Relaxed structures: amorphous SiO2/HfO2 with an oxide layer of 50% Dy and 50% Te

Each slab has the added oxide between SiO2 below and HfO2 above. Learned potentials melted, quenched and relaxed it. DFT then relaxed only its middle, for up to 12 steps.

A slab (Dy4Hf24O110Si24Te4), relaxed in r2SCAN:
166
Lattice="10.5 0 0 0 10.5 0 0 0 30" pbc="T T F"
O 4.976 3.59 5.457
O 7.311 4.863 5.509
O 5.118 6.359 5.518
O 6.064 8.851 5.569
O 5.819 0.955 5.659
O 8.28 0.032 5.79
O 0.345 1.408 5.836
O 8.697 2.614 5.763
O 3.318 1.573 5.936
Si 5.746 4.946 5.974
Si 4.845 2.131 6.209
Si 5.002 7.804 6.247
O 3.46 8.271 6.173
Si 6.719 10.214 6.194
Si 9.296 1.217 6.339
Si 8.514 4.124 6.321
O 9.864 5.05 6.267
Si 1.825 1.175 6.513
O 1.703 10.051 6.519
O 1.164 7.209 6.724
Si 2.095 8.552 6.999
Si 0.31 5.913 7.298
O 5.679 4.941 7.606
O 5.481 2.404 7.719
O 1.847 2.175 7.801
O 7.958 3.794 7.818
O 5.318 7.782 7.847
O 6.62 9.999 7.832
O 9.252 0.925 7.969
O 1.253 4.799 8.031
Si 6.4 3.652 8.29
O 9.771 6.56 8.324
O 2.117 8.838 8.598
Si 1.799 3.466 8.78
Si 5.643 9.071 8.78
O 8.858 8.914 8.998
O 4.357 10.012 9.098
Si 8.958 0.028 9.28
O 3.144 3.917 9.624
Si 9.402 7.493 9.551
Si 2.878 9.755 9.69
O 6.54 3.642 9.861
O 0.827 2.837 9.99
O 10.284 0.288 10.143
O 2.303 0.696 10.109
O 7.693 0.541 10.179
O 6.082 8.479 10.224
O 8.27 6.658 10.34
O 0.187 7.688 10.519
Si 0.905 1.336 10.645
O 3.442 6.226 10.893
O 2.841 8.876 11.012
Si 3.5 4.609 11.071
Si 6.456 3.743 11.454
O 4.936 4.215 11.707
Si 7.343 0.759 11.766
Si 3.172 7.533 11.812
Si 8.112 6.359 11.921
Si 6.003 8.526 11.856
O 6.725 2.247 12.026
O 7.491 4.856 12.076
Si 0.259 7.692 12.142
O 2.437 4.165 12.216
O 6.289 10.089 12.242
O 0.725 1.238 12.267
O 7.12 7.521 12.477
O 4.598 7.964 12.499
O 8.682 0.631 12.619
O 9.597 6.601 12.598
O 1.768 7.26 12.635
O 10.427 9.165 12.67
Si 10.182 0.227 13.09
Te 2.371 4.179 14.164
O 3.638 2.901 14.592
O 10.316 0.346 14.666
O 3.289 5.683 14.715
O 9.278 5.755 15.646
Te 10.193 7.37 15.609
O 7.284 9.41 15.605
Te 5.456 9.339 15.751
Te 0.335 2.093 15.889
O 8.98 2.282 16.027
Dy 4.862 2.607 16.462
O 1.248 7.157 16.679
O 5.362 0.394 16.857
Dy 3.311 6.255 16.939
O 5.154 7.844 16.876
O 0.501 3.753 16.983
O 6.55 3.771 17.035
Dy 8.672 4.294 17.13
O 9.446 8.211 17.066
Dy 8.634 10.418 17.12
O 0.388 0.704 17.151
O 3.979 4.289 17.357
O 7.654 1.459 18.47
O 9.761 5.608 18.69
O 7.056 6.013 18.669
O 7.188 9.344 18.674
O 4.912 2.325 18.804
O 2.024 2.365 18.832
Hf 5.675 4.432 18.792
O 1.87 5.927 18.767
O 1.82 9.388 18.801
O 4.511 6.205 18.851
Hf 0.64 7.734 18.949
O 9.824 9.63 18.944
O 9.966 2.461 18.996
O 4.652 9.399 19.016
Hf 5.937 0.542 19.17
Hf 0.755 0.711 19.242
Hf 0.763 4.083 19.15
Hf 5.923 7.727 19.169
O 7.418 3.953 19.979
Hf 8.487 2.239 20.316
Hf 3.396 2.413 20.337
Hf 8.503 5.811 20.281
Hf 3.193 5.947 20.431
Hf 3.212 9.386 20.399
Hf 8.478 9.366 20.41
O 2.17 4.152 20.626
O 7.363 7.627 20.612
O 9.89 7.572 20.6
O 2.053 7.656 20.551
O 7.295 0.543 20.748
O 2.188 0.659 20.668
O 4.684 4.222 20.681
O 4.668 0.716 20.828
O 9.9 4.226 20.839
O 9.916 0.672 20.863
O 4.642 7.644 20.863
O 3.511 2.405 22.484
O 8.762 2.401 22.483
O 3.514 5.898 22.478
O 8.761 5.903 22.478
O 3.511 9.414 22.476
O 8.76 9.413 22.474
O 0.787 2.403 22.682
O 6.037 2.4 22.672
O 0.784 5.9 22.675
O 6.035 5.896 22.679
O 0.784 9.405 22.672
O 6.034 9.399 22.676
Hf 4.918 0.65 22.964
Hf 10.168 0.653 22.967
Hf 4.918 4.146 22.969
Hf 10.17 4.15 22.97
Hf 4.924 7.648 22.966
Hf 10.171 7.653 22.962
Hf 2.255 2.401 24.07
Hf 7.502 2.397 24.065
Hf 2.256 5.9 24.061
Hf 7.506 5.897 24.064
Hf 2.255 9.405 24.059
Hf 7.506 9.402 24.061
O 8.793 0.649 24.439
O 3.544 0.653 24.438
O 3.546 4.152 24.442
O 8.794 4.152 24.438
O 3.548 7.654 24.431
O 8.798 7.654 24.431
O 1.102 0.65 24.493
O 6.351 0.65 24.49
O 6.354 4.146 24.494
O 1.106 4.154 24.496
O 6.359 7.648 24.49
O 1.109 7.653 24.484

A slab (Dy4Hf24O110Si24Te4), relaxed in r2SCAN:
166
Lattice="10.5 0 0 0 10.5 0 0 0 31" pbc="T T F"
O 4.485 0.013 5.415
O 4.401 7.62 5.477
O 4.502 2.638 5.961
Si 3.951 9.093 6.013
O 2.312 8.982 6.055
O 3.802 5.15 6.157
Si 5.057 1.201 6.412
O 6.688 1.162 6.577
O 2.048 3.235 6.789
Si 3.596 3.694 6.805
Si 4.222 6.594 6.758
O 0.42 6.954 7.191
Si 1.615 8.083 7.264
O 10.227 4.294 7.414
O 8.996 0.065 7.463
O 5.656 6.439 7.5
O 4.698 9.013 7.477
O 8.428 6.353 7.69
O 2.917 7.122 7.673
Si 7.608 0.792 7.893
O 4.47 0.941 7.929
Si 0.862 3.185 7.889
Si 9.959 5.845 7.931
O 0.477 1.61 8.072
O 0.916 9.347 8.065
Si 10.395 0.1 8.326
O 4.059 3.789 8.353
Si 6.963 6.134 8.392
Si 5.059 10.08 8.625
O 6.933 4.547 8.683
O 8.03 2.126 8.764
O 6.671 10.283 8.792
O 1.39 3.783 9.316
O 10.201 5.997 9.542
Si 7.213 3.273 9.57
O 6.744 7.038 9.742
Si 4.225 3.087 9.772
O 9.826 10.288 9.823
O 4.358 9.566 9.949
O 3.405 1.681 9.96
O 5.78 2.742 10.108
O 8.127 3.867 10.735
O 3.465 4.056 10.797
Si 1.799 3.727 10.996
Si 6.996 7.61 11.224
O 8.578 8.113 11.189
Si 9.604 9.46 11.18
Si 3.02 1.142 11.42
O 1.923 10.47 11.445
O 0.103 3.247 11.462
O 0.513 8.583 11.475
Si 4.633 9.503 11.535
Dy 10.404 6.495 11.567
O 6.118 8.898 11.711
Si 9.146 3.724 11.943
O 1.693 5.134 11.969
O 4.382 0.517 12.119
O 2.198 2.385 12.079
O 3.472 8.582 12.169
O 6.64 6.442 12.297
O 9.243 10.444 12.334
Si 1.885 8.982 12.413
O 9.175 5.12 12.781
O 8.527 2.574 12.907
Dy 0.263 1.312 13.132
O 6.149 3.986 13.181
O 4.15 5.854 13.177
O 1.708 7.283 13.181
Si 2.516 5.833 13.272
Si 5.743 5.575 13.383
O 1.431 9.828 13.734
Si 7.276 3.018 13.901
O 9.41 7.559 14.245
O 6.633 1.561 14.278
O 0.521 2.904 14.501
O 2.166 4.999 14.605
Hf 8.612 5.857 14.801
O 6.357 6.017 14.837
Te 7.498 10.418 14.85
O 9.294 0.41 14.912
O 7.913 3.823 15.116
Dy 0.402 8.744 15.34
Si 1.018 4.12 15.412
O 10.291 5.187 15.669
Te 3.599 10.31 15.833
O 1.963 0.835 15.958
O 2.902 8.607 16.04
O 5.774 8.261 16.507
O 6.938 0.269 16.612
O 8.29 6.46 16.725
O 1.082 7.212 16.663
Te 0.316 1.395 16.909
O 1.426 3.548 16.871
Hf 6.195 6.459 17.045
O 10.389 10.028 17.158
Te 6.645 2.652 17.276
O 4.252 0.079 17.532
O 4.348 5.859 17.719
Hf 10.203 6.22 17.654
Hf 2.738 7.479 17.991
O 6.656 4.466 18.221
Hf 6.008 9.375 18.223
O 8.116 2.189 18.311
O 9.789 4.38 18.313
O 5.2 2.456 18.432
O 1.992 9.135 18.611
O 0.925 1.407 18.703
O 1.517 5.874 18.742
O 6.612 7.289 18.897
O 9.902 7.836 18.884
O 3.01 3.278 18.982
O 7.875 9.561 19.047
Hf 1.124 3.846 19.162
Hf 4.598 4.361 19.206
O 4.396 8.316 19.156
Hf 0.26 9.752 19.361
O 5.729 0.265 19.637
Hf 8.371 3.804 19.747
Dy 3.614 1.145 19.77
Hf 8.276 7.706 20.028
O 8.33 5.693 20.305
O 10.054 3.085 20.469
O 4.239 5.809 20.646
Hf 7.383 0.4 20.735
O 9.416 0.073 20.855
O 7.219 2.512 20.867
Hf 5.157 7.552 20.953
O 1.029 9.043 20.985
O 4.581 3.37 21.092
O 1.627 4.352 21.064
O 1.806 1.406 21.334
O 7.011 8.837 21.383
O 4.355 0.802 21.711
O 9.415 7.8 21.755
O 3.877 8.306 22.088
Hf 0.596 2.793 22.205
Hf 3.259 4.603 22.313
Hf 5.868 2.744 22.586
O 6.363 6.748 22.576
Hf 0.084 9.833 22.569
Hf 0.179 6.422 22.694
O 6.73 0.789 22.772
O 2.185 6.159 22.917
Hf 3.088 1.068 23.152
O 10.278 4.493 23.198
Hf 7.951 8.111 23.233
O 10.237 1.325 23.295
O 2.336 2.997 23.324
O 4.97 4.62 23.426
O 7.758 3.2 23.49
O 1.803 10.123 23.456
O 0.716 8.034 23.703
Hf 2.808 8.192 23.707
O 9.014 6.533 23.939
O 8.893 9.791 23.851
O 4.805 1.811 23.976
Hf 8.526 1.449 24.41
Hf 5.612 6.333 24.449
O 3.925 9.925 24.407
Hf 5.844 10.376 24.389
Hf 8.65 4.576 24.624
O 6.41 8.404 24.559
O 3.858 7.065 24.951
O 6.996 5.335 25.423
O 9.249 2.921 25.529
O 7.084 0.757 25.58

A slab (Dy4Hf24O110Si24Te4), relaxed in r2SCAN:
166
Lattice="10.5 0 0 0 10.5 0 0 0 29" pbc="T T F"
O 0.985 2.749 5.012
O 1.237 5.369 5.139
O 4.037 5.784 5.21
O 2.121 0.061 5.386
O 10.129 0.573 5.387
O 2.299 7.861 5.364
O 9.185 4.072 5.595
Si 1.067 1.28 5.721
Si 0.334 4.105 5.709
O 6.572 4.59 5.698
Si 2.515 6.272 5.687
O 8.583 8.67 5.691
O 7.373 2.01 5.774
O 6.233 7.219 5.758
Si 5.492 5.781 6.024
Si 7.741 3.559 6.226
O 6.373 9.893 6.231
Si 1.964 9.177 6.261
Si 9.562 9.841 6.3
Si 7.108 8.425 6.39
Si 7.122 0.737 6.789
O 0.416 9.106 6.811
O 8.574 0.166 7.316
O 1.441 1.63 7.29
O 0.587 4.054 7.31
O 2.531 6.176 7.305
O 5.068 5.57 7.584
O 2.905 9.26 7.587
O 7.752 3.458 7.881
O 3.155 3.699 7.855
O 6.284 1.317 8.046
Si 1.657 3.068 8.027
O 7.347 8.009 7.95
Si 3.575 5.255 8.139
Si 6.941 2.53 8.939
Si 2.818 9.532 9.156
O 3.185 0.573 9.511
Si 7.735 8.283 9.51
O 1.591 2.7 9.594
O 9.167 9.012 9.599
O 5.848 3.436 9.732
O 3.275 5.599 9.689
O 1.307 9.261 9.672
O 3.936 8.593 9.879
O 7.877 1.882 10.044
O 10.177 0.81 10.238
O 6.532 9.156 10.2
O 7.949 6.907 10.346
Si 10.399 9.719 10.364
Si 2.572 1.737 10.456
O 9.868 3.337 10.918
Si 9.182 1.839 11.003
O 3.779 2.627 11.011
Si 5.155 8.73 10.969
Si 5.21 3.284 11.216
Si 3.016 5.49 11.27
O 1.732 4.524 11.611
O 5.533 7.286 11.602
O 4.622 4.847 11.694
O 1.943 1.092 11.802
O 9.824 5.751 11.798
Si 0.123 4.353 11.9
Si 8.369 6.488 11.854
O 0.027 9.36 11.921
O 4.606 9.725 12.144
O 2.928 6.732 12.223
O 6.095 2.779 12.394
O 7.188 5.399 12.371
O 8.801 1.547 12.525
Si 5.643 5.992 12.538
Te 2.55 9.77 12.453
O 8.442 7.597 12.992
O 10.453 3.792 13.443
Dy 7.771 3.062 13.741
O 1.618 8.447 13.853
Dy 9.845 8.941 13.868
O 5.096 6.058 14
O 2.848 0.15 14.101
Te 1.627 3.108 14.421
Dy 3.1 6.697 14.448
O 2.058 4.827 14.845
O 0.113 0.24 15.084
O 6.085 2.727 15.206
Te 4.892 1.35 15.523
O 8.398 1.837 15.478
O 7.808 4.718 15.643
Hf 1.876 9.495 15.638
Te 8.842 6.258 15.714
O 3.399 2.497 15.771
Si 9.847 1.384 15.922
O 0.423 2.72 15.879
O 3.485 8.298 15.904
O 7.623 7.63 15.973
O 0.313 8.239 15.958
O 5.222 1.505 17.427
Dy 7.236 3.09 17.424
O 9.795 1.178 17.53
O 9.322 6.479 17.589
O 1.965 9.498 17.648
O 5.321 4.139 17.674
O 5.626 9.413 17.667
O 9.245 3.865 17.833
O 2.051 4.188 17.787
O 5.491 6.887 17.818
O 2.106 1.635 17.919
O 2.083 6.963 17.852
O 8.989 9.147 17.887
Hf 3.856 8.146 18.004
Hf 3.702 3.03 18.148
Hf 0.309 8.151 18.085
Hf 7.179 8.172 18.054
Hf 0.462 2.954 18.239
Hf 5.615 0.283 19.237
Hf 9.031 0.178 19.277
Hf 2.062 0.26 19.337
O 7.353 1.576 19.287
O 7.27 4.394 19.342
Hf 9.061 5.316 19.336
Hf 5.536 5.465 19.26
Hf 2.067 5.588 19.326
O 3.808 9.652 19.41
O 0.346 9.617 19.542
O 7.421 6.897 19.645
O 7.248 9.591 19.619
O 3.95 1.697 19.739
O 0.375 4.367 19.707
O 3.77 4.403 19.653
O 0.248 6.893 19.721
O 3.805 6.938 19.747
O 0.271 1.65 19.802
O 2.071 0.527 21.403
O 5.58 0.531 21.401
O 9.081 0.53 21.396
O 2.068 5.779 21.405
O 5.578 5.784 21.401
O 9.075 5.784 21.407
O 2.073 3.052 21.603
O 5.576 3.055 21.593
O 9.074 3.058 21.594
O 2.083 8.305 21.6
O 5.583 8.307 21.591
O 9.086 8.305 21.599
Hf 0.322 1.937 21.886
Hf 3.826 1.94 21.888
Hf 7.327 1.94 21.882
Hf 0.332 7.188 21.893
Hf 3.832 7.191 21.886
Hf 7.332 7.191 21.887
Hf 2.074 4.523 22.988
Hf 5.577 4.525 22.982
Hf 9.075 4.524 22.988
Hf 2.084 9.773 22.988
Hf 5.585 9.773 22.983
Hf 9.085 9.776 22.984
O 0.327 0.562 23.357
O 3.829 0.564 23.356
O 7.336 0.564 23.352
O 0.32 3.371 23.415
O 3.828 3.375 23.413
O 7.324 3.374 23.411
O 0.326 5.812 23.365
O 3.825 5.815 23.354
O 7.323 5.816 23.36
O 0.337 8.62 23.42
O 3.838 8.623 23.415
O 7.332 8.624 23.413

A slab (Dy4Hf24O110Si24Te4), relaxed in r2SCAN:
166
Lattice="10.5 0 0 0 10.5 0 0 0 30" pbc="T T F"
O 3.092 10.142 5.437
O 5.09 1.649 5.455
O 2.459 2.173 5.47
O 7.808 2.2 5.719
O 2.63 7.328 5.744
Si 3.602 1.123 5.94
O 10.441 2.784 6.034
O 6.095 4.151 5.981
O 2.141 4.635 6.128
O 9.418 0.23 6.198
Si 6.279 2.517 6.171
O 0.182 6.115 6.19
Si 3.26 8.761 6.287
Si 1.507 3.139 6.367
Si 9.194 1.832 6.496
Si 1.749 6.162 6.52
O 4.846 8.746 6.511
O 8.343 5.433 6.627
O 9.32 8.074 6.754
O 6.265 6.781 6.927
Si 6.777 5.261 6.971
O 7.219 9.412 7.049
Si 9.443 6.507 7.126
Si 8.832 9.543 7.15
Si 6.088 8.315 7.417
O 3.617 1.126 7.571
O 6.202 2.205 7.77
O 2.619 8.9 7.765
O 1.699 2.822 7.962
O 8.988 1.961 8.121
O 1.749 6.509 8.127
O 6.53 4.688 8.471
Si 3.077 2.262 8.598
O 9.324 9.931 8.649
O 4.138 3.494 8.698
Si 5.746 3.326 8.848
O 9.465 6.393 8.757
Si 2.61 7.685 8.839
O 5.972 8.357 9.05
O 3.969 6.852 9.153
Si 9.246 0.94 9.377
O 2.775 1.492 9.963
Si 5.158 7.423 10.114
O 1.907 8.358 10.112
O 0.07 1.562 10.196
Si 9.508 5.763 10.246
O 6.039 2.81 10.312
O 9.723 4.103 10.398
O 8.083 0.919 10.482
Te 0.932 3.232 10.712
O 5.733 6.134 10.909
O 8.186 6.1 11.034
O 0.275 6.4 10.97
O 4.803 8.483 11.272
Si 2.906 1.084 11.546
Si 1.578 8.799 11.636
Si 5.467 2.616 11.818
O 4.441 1.328 11.925
O 0.064 9.328 11.923
O 2.538 10.085 11.903
Si 6.925 6.15 12.033
Si 7.667 0.84 12.059
O 1.861 2.198 12.212
O 4.624 3.893 12.221
O 6.656 10.117 12.239
O 1.579 4.796 12.448
Si 0.764 6.244 12.528
O 6.838 2.154 12.577
O 1.831 7.505 12.597
Si 5.732 8.853 12.572
O 6.878 7.652 12.72
O 8.994 0.679 12.953
O 7.133 5.259 13.345
Si 9.989 9.938 13.356
O 10.044 6.248 13.552
Hf 3.237 4.134 13.692
O 4.765 8.948 13.817
O 9.143 8.837 14.211
O 0.648 10.363 14.373
O 4.152 2.583 14.544
O 4.272 5.543 14.487
Hf 8.362 6.916 14.629
Te 3.883 0.75 15.232
O 1.843 4.329 15.227
O 1.693 7.325 15.309
Dy 6.255 4.754 15.436
Dy 4.291 7.601 15.404
O 6.439 7.01 15.515
O 5.76 0.276 15.579
O 8.332 5.257 15.88
Dy 0.228 9.066 16.058
Te 7.277 1.177 16.34
Te 1.382 5.771 16.293
O 9.299 7.442 16.362
O 6.535 2.822 16.451
O 3.372 9.409 16.518
O 3.587 1.53 16.856
O 3.198 6.1 17.028
O 9.204 10.161 17.23
Hf 8.278 6.242 17.736
O 6.598 5.087 18.006
O 6.893 0.667 18.185
O 6.873 7.936 18.325
O 1.526 8.079 18.35
O 1.465 0.747 18.353
Hf 2.897 9.77 18.436
Dy 2.964 2.542 18.603
O 1.909 4.524 18.65
Hf 8.223 9.451 18.74
O 9.562 5.184 18.806
Hf 2.922 6.409 19
O 9.276 7.726 19.009
O 4.012 8.196 19.188
O 4.088 0.524 19.424
O 4.886 2.966 19.388
O 9.837 2.601 19.645
Hf 6.15 4.472 19.834
Hf 0.344 4.275 19.936
O 4.584 5.87 19.913
Hf 0.391 1.025 20.025
Hf 5.86 1.192 19.955
Hf 5.799 7.738 19.993
Hf 0.378 8.179 20.046
O 9.624 9.935 20.137
O 6.741 9.693 20.385
O 1.766 2.615 20.503
O 7.087 2.743 20.525
O 7.082 6.234 20.528
O 1.459 6.351 20.453
O 1.735 9.698 20.466
O 0.529 0.983 22.121
O 5.779 0.978 22.133
O 0.525 4.479 22.122
O 5.774 4.473 22.135
O 0.527 7.981 22.123
O 5.776 7.969 22.134
O 3.058 0.978 22.317
O 8.307 0.976 22.327
O 3.054 4.482 22.319
O 8.301 4.473 22.335
O 3.056 7.98 22.319
O 8.305 7.975 22.33
Hf 1.941 2.729 22.6
Hf 7.19 2.723 22.622
Hf 1.94 6.23 22.603
Hf 7.19 6.224 22.621
Hf 1.941 9.73 22.603
Hf 7.193 9.725 22.617
Hf 4.525 0.976 23.714
Hf 9.782 0.977 23.712
Hf 4.523 4.477 23.715
Hf 9.782 4.474 23.714
Hf 4.523 7.976 23.715
Hf 9.78 7.976 23.713
O 0.577 2.729 24.079
O 3.378 2.729 24.13
O 5.82 2.724 24.094
O 8.635 2.723 24.147
O 0.576 6.228 24.08
O 3.378 6.231 24.135
O 5.821 6.222 24.094
O 8.636 6.228 24.143
O 0.575 9.732 24.078
O 3.377 9.728 24.137
O 5.819 9.726 24.084
O 8.634 9.728 24.143

A slab (Dy4Hf24O110Si24Te4), relaxed in r2SCAN:
166
Lattice="10.5 0 0 0 10.5 0 0 0 30" pbc="T T F"
O 4.387 8.602 5.341
O 2.157 7.042 5.481
O 7.006 9.18 5.506
O 1.742 9.541 5.559
O 4.971 0.527 5.751
O 9.665 8.575 5.768
Si 2.89 8.423 5.916
Si 5.517 9.542 6.058
O 5.868 2.868 6.195
O 2.182 4.626 6.221
O 10.315 5.756 6.161
O 10.125 0.453 6.289
O 7.888 6.806 6.265
Si 8.16 8.385 6.34
O 8.047 4.34 6.365
Si 0.329 9.527 6.378
O 3.144 2.26 6.504
Si 1.388 6 6.458
Si 4.702 1.822 6.662
O 0.4 2.81 6.679
Si 8.85 5.644 6.829
Si 1.938 3.24 6.983
Si 7.188 3.207 7.087
O 8.286 2.009 7.243
Si 9.874 1.693 7.26
O 3.113 8.473 7.533
O 5.635 9.435 7.671
O 8.072 8.752 7.934
O 0.643 9.047 7.916
O 1.496 6.551 7.99
O 4.987 1.571 8.255
O 8.966 5.626 8.453
Si 1.843 8.073 8.457
O 1.97 3.516 8.568
O 6.578 3.609 8.557
O 10.328 1.296 8.745
Si 6.776 9.222 8.798
Si 5.451 2.717 9.317
O 7.241 0.123 9.49
O 4.16 3.505 9.854
O 2.286 8.412 9.941
Si 2.605 3.075 9.957
Si 9.064 5.259 10.025
O 2.22 1.487 10.087
O 6.273 8.318 10.051
Si 0.614 1.073 10.159
O 8.811 3.66 10.318
O 0.14 5.632 10.396
O 5.957 2.047 10.689
O 0.317 10.121 10.791
Si 6.938 0.808 10.906
O 8.106 6.038 10.998
O 2.036 3.959 11.181
O 0.111 2.131 11.25
Si 1.33 5.39 11.426
Si 2.752 8.059 11.443
O 2.536 6.458 11.489
Si 9.166 2.739 11.612
Si 5.91 8.586 11.628
O 8.223 1.362 11.682
O 4.3 8.394 11.773
O 6.297 10.202 11.927
Si 0.293 9.503 12.321
O 9.601 8.42 12.527
O 1.787 8.836 12.484
O 6.787 7.921 12.782
O 0.635 5.506 12.921
Dy 8.537 6.544 12.999
O 9.246 3.389 13.053
O 10.33 0.107 13.41
O 1.984 1.97 13.697
O 3.032 4.648 13.736
Dy 8.167 9.897 13.736
Te 3.591 2.797 13.777
Si 1.562 5.189 14.224
Dy 10.332 2.057 14.497
O 8.248 1.219 14.901
O 8.027 5.844 14.937
O 1.902 6.595 14.979
O 0.819 4.147 15.168
O 8.296 8.703 15.476
O 3.873 2.922 15.606
Te 3.655 6.939 15.724
O 3.394 8.753 15.828
Si 7.675 5.425 16.423
O 0.387 9.469 16.374
O 7.415 3.836 16.495
O 2.397 0.772 16.578
Hf 7.792 1.907 16.719
O 9.923 2.283 16.749
O 5.957 1.208 16.822
O 6.452 6.265 17.14
Hf 4.154 1.712 17.238
Dy 0.257 4.19 17.241
Hf 9.12 8.896 17.177
Te 1.991 9.633 17.342
O 9.08 5.716 17.39
O 3.033 6.342 17.383
O 8.658 0.176 17.808
O 3.976 0.095 18.529
O 4.031 3.01 18.646
O 0.02 8.037 18.713
O 8.197 2.538 18.844
O 7.903 8.003 18.826
O 0.75 2.847 18.911
O 0.89 5.535 19.033
Hf 9.871 1.365 19.093
Hf 6.119 6.709 19.078
O 1.042 10.482 19.063
O 4.419 8.065 19.161
Hf 2.809 6.441 19.435
Hf 9.421 6.356 19.383
O 7.495 5.373 19.64
O 4.652 5.482 19.628
Te 4.319 9.736 20.14
O 6.129 10.25 20.197
Hf 0.512 9.028 20.431
Hf 4.194 3.623 20.5
Hf 7.925 3.596 20.513
O 9.376 10.294 20.465
Hf 0.93 3.888 20.598
Hf 7.718 9.095 20.598
O 9.631 4.89 20.741
O 2.211 7.869 20.725
O 2.6 5.025 20.83
O 9.655 2.387 20.978
O 6.061 2.857 20.967
O 6.359 7.615 20.977
O 9.479 7.706 21.016
O 2.563 2.496 21.05
O 0.817 3.665 22.663
O 4.318 3.666 22.664
O 7.82 3.663 22.664
O 0.826 8.917 22.659
O 4.324 8.911 22.66
O 7.819 8.915 22.662
O 0.818 1.14 22.857
O 4.321 1.138 22.85
O 7.816 1.137 22.855
O 0.815 6.389 22.858
O 4.319 6.387 22.86
O 7.823 6.385 22.852
Hf 2.569 2.255 23.143
Hf 6.067 2.257 23.145
Hf 9.567 2.255 23.145
Hf 2.568 7.503 23.142
Hf 6.071 7.503 23.144
Hf 9.568 7.505 23.143
Hf 0.814 4.917 24.248
Hf 4.316 4.917 24.25
Hf 7.819 4.919 24.247
Hf 0.82 10.168 24.243
Hf 4.321 10.167 24.241
Hf 7.817 10.17 24.246
O 2.566 3.621 24.619
O 6.065 3.625 24.62
O 9.566 3.625 24.619
O 2.573 8.872 24.614
O 6.072 8.874 24.616
O 9.572 8.878 24.611
O 2.572 0.813 24.666
O 6.066 0.818 24.673
O 9.566 0.818 24.672
O 2.562 6.064 24.672
O 6.071 6.066 24.671
O 9.564 6.069 24.678
